Relaxed structures: ScGa3C3

Films of ScGa3C3 with (11-20) faces were cut to different thicknesses. Each has the bulk's composition, and bare surfaces. Indices refer to the conventional cell of the ordered crystal (P-6m2). The in-plane lattice was held at the bulk's, and all atoms relaxed.

The (11-20) surface of ScGa3C3 (P-6m2), 3.4 Å film, relaxed in r2SCAN:
14
Lattice="9.5231 0 0 0 5.9589 0 0 0 14.7159" pbc="T T F"
Ga 0 2.993 6.309
C 0 1.086 6.724
Ga 2.036 0.948 6.883
Ga 7.487 0.948 6.883
Sc 4.762 3.979 6.883
C 3.16 2.472 7.255
C 6.363 2.472 7.255
C 3.16 5.451 7.461
C 6.363 5.451 7.461
Sc 4.762 1 7.833
Ga 2.036 3.927 7.833
Ga 7.487 3.927 7.833
C 0 4.065 7.991
Ga 0 0.013 8.407

The (11-20) surface of ScGa3C3 (P-6m2), 3.4 Å film, relaxed in PBEsol:
14
Lattice="9.426 0 0 0 5.9449 0 0 0 14.7159" pbc="T T F"
Ga 0 2.998 6.241
C 0 1.089 6.747
Ga 2.005 0.94 6.889
Ga 7.421 0.94 6.889
Sc 4.713 3.968 6.89
C 3.135 2.463 7.249
C 6.291 2.463 7.249
C 3.135 5.436 7.467
C 6.291 5.436 7.467
Sc 4.713 0.996 7.826
Ga 2.005 3.913 7.827
Ga 7.421 3.913 7.827
C 0 4.061 7.969
Ga 0 0.025 8.475

The (11-20) surface of ScGa3C3 (P-6m2), 5.1 Å film, relaxed in r2SCAN:
21
Lattice="9.5231 0 0 0 5.9589 0 0 0 16.4318" pbc="T T F"
Sc 4.762 3.965 6.322
C 0 1.254 6.387
C 3.189 5.268 6.615
C 6.334 5.268 6.615
Ga 2.162 0.945 6.682
Ga 7.361 0.945 6.682
Ga 0 3.083 6.841
Ga 0 0.377 8.216
Sc 4.762 0.522 8.216
C 2.929 2.201 8.216
C 6.594 2.201 8.216
Ga 2.488 4.219 8.216
Ga 7.035 4.219 8.216
C 0 4.395 8.216
Ga 0 3.083 9.591
Ga 2.162 0.945 9.75
Ga 7.361 0.945 9.75
C 3.189 5.268 9.817
C 6.334 5.268 9.817
C 0 1.254 10.045
Sc 4.762 3.965 10.11

The (11-20) surface of ScGa3C3 (P-6m2), 5.1 Å film, relaxed in PBEsol:
21
Lattice="9.426 0 0 0 5.9449 0 0 0 16.4318" pbc="T T F"
C 0 1.253 6.376
Sc 4.713 3.909 6.384
C 3.17 5.255 6.622
C 6.256 5.255 6.622
Ga 2.142 0.947 6.677
Ga 7.284 0.947 6.677
Ga 0 3.083 6.839
Ga 0 0.395 8.216
Sc 4.713 0.51 8.216
C 2.916 2.206 8.216
C 6.51 2.206 8.216
Ga 2.44 4.22 8.216
Ga 6.986 4.22 8.216
C 0 4.397 8.216
Ga 0 3.083 9.593
Ga 2.142 0.947 9.755
Ga 7.284 0.947 9.755
C 3.17 5.255 9.81
C 6.256 5.255 9.81
Sc 4.713 3.909 10.048
C 0 1.253 10.055

The (11-20) surface of ScGa3C3 (P-6m2), 6.9 Å film, relaxed in r2SCAN:
28
Lattice="9.5231 0 0 0 5.9589 0 0 0 18.1477" pbc="T T F"
C 0 1.177 6.471
Sc 4.762 3.836 6.599
Ga 2.189 0.971 6.751
Ga 7.334 0.971 6.751
C 3.245 5.304 6.815
C 6.278 5.304 6.815
Ga 0 2.967 6.985
Sc 4.762 0.59 8.055
C 3.065 2.291 8.067
C 6.458 2.291 8.067
Ga 0 0.255 8.227
Ga 2.442 4.239 8.292
Ga 7.081 4.239 8.292
C 0 4.299 8.272
C 0 1.319 9.876
Ga 2.442 1.259 9.855
Ga 7.081 1.259 9.855
Ga 0 3.235 9.921
Sc 4.762 3.57 10.093
C 3.065 5.27 10.081
C 6.458 5.27 10.081
Ga 0 5.946 11.163
C 3.245 2.325 11.333
C 6.278 2.325 11.333
Ga 2.189 3.95 11.397
Ga 7.334 3.95 11.397
Sc 4.762 0.857 11.548
C 0 4.156 11.677

The (11-20) surface of ScGa3C3 (P-6m2), 6.9 Å film, relaxed in PBEsol:
28
Lattice="9.426 0 0 0 5.9449 0 0 0 18.1477" pbc="T T F"
C 0 1.177 6.455
Ga 2.174 0.971 6.749
Ga 7.252 0.971 6.749
Sc 4.713 3.785 6.66
C 3.22 5.286 6.831
C 6.206 5.286 6.831
Ga 0 2.963 6.991
Sc 4.713 0.566 8.086
C 3.049 2.295 8.068
C 6.377 2.295 8.068
Ga 0 0.269 8.222
Ga 2.401 4.238 8.311
Ga 7.025 4.238 8.311
C 0 4.301 8.277
Ga 2.401 1.266 9.837
Ga 7.025 1.266 9.837
C 0 1.328 9.87
Ga 0 3.242 9.926
Sc 4.713 3.539 10.062
C 3.049 5.267 10.08
C 6.377 5.267 10.08
Ga 0 5.936 11.157
C 3.22 2.314 11.317
C 6.206 2.314 11.317
Ga 2.174 3.943 11.399
Ga 7.252 3.943 11.399
Sc 4.713 0.813 11.487
C 0 4.149 11.692

The (11-20) surface of ScGa3C3 (P-6m2), 8.6 Å film, relaxed in r2SCAN:
35
Lattice="9.5231 0 0 0 5.9589 0 0 0 19.8636" pbc="T T F"
C 0 1.182 6.533
Sc 4.762 3.891 6.479
C 3.23 5.296 6.749
C 6.293 5.296 6.749
Ga 2.186 0.968 6.813
Ga 7.337 0.968 6.813
Ga 0 2.973 7.028
Sc 4.762 0.469 8.151
C 3.092 2.281 8.2
C 6.431 2.281 8.2
Ga 0 0.268 8.318
Ga 2.46 4.249 8.273
Ga 7.063 4.249 8.273
C 0 4.311 8.305
Ga 2.48 1.244 9.932
Ga 7.043 1.244 9.932
C 0 1.298 9.932
Ga 0 3.235 9.932
Sc 4.762 3.465 9.932
C 3.205 5.24 9.932
C 6.318 5.24 9.932
Ga 0 0.268 11.545
Ga 2.46 4.249 11.59
Ga 7.063 4.249 11.59
C 0 4.311 11.558
Sc 4.762 0.469 11.712
C 3.092 2.281 11.663
C 6.431 2.281 11.663
Ga 0 2.973 12.835
Ga 2.186 0.968 13.051
Ga 7.337 0.968 13.051
C 3.23 5.296 13.115
C 6.293 5.296 13.115
C 0 1.182 13.331
Sc 4.762 3.891 13.385

The (11-20) surface of ScGa3C3 (P-6m2), 8.6 Å film, relaxed in PBEsol:
35
Lattice="9.426 0 0 0 5.9449 0 0 0 19.8636" pbc="T T F"
C 0 1.177 6.52
Sc 4.713 3.834 6.557
Ga 2.171 0.966 6.819
Ga 7.255 0.966 6.819
C 3.207 5.276 6.768
C 6.219 5.276 6.768
Ga 0 2.966 7.031
Sc 4.713 0.449 8.181
C 3.075 2.285 8.205
C 6.351 2.285 8.205
Ga 0 0.279 8.315
Ga 2.419 4.246 8.289
Ga 7.007 4.246 8.289
C 0 4.309 8.308
C 0 1.303 9.932
Ga 2.449 1.252 9.932
Ga 6.977 1.252 9.932
Ga 0 3.234 9.932
Sc 4.713 3.447 9.932
C 3.187 5.242 9.932
C 6.239 5.242 9.932
Ga 0 0.279 11.548
Ga 2.419 4.246 11.575
Ga 7.007 4.246 11.575
C 0 4.309 11.556
Sc 4.713 0.449 11.682
C 3.075 2.285 11.658
C 6.351 2.285 11.658
Ga 0 2.966 12.832
Ga 2.171 0.966 13.044
Ga 7.255 0.966 13.044
C 3.207 5.276 13.095
C 6.219 5.276 13.095
C 0 1.177 13.343
Sc 4.713 3.834 13.307
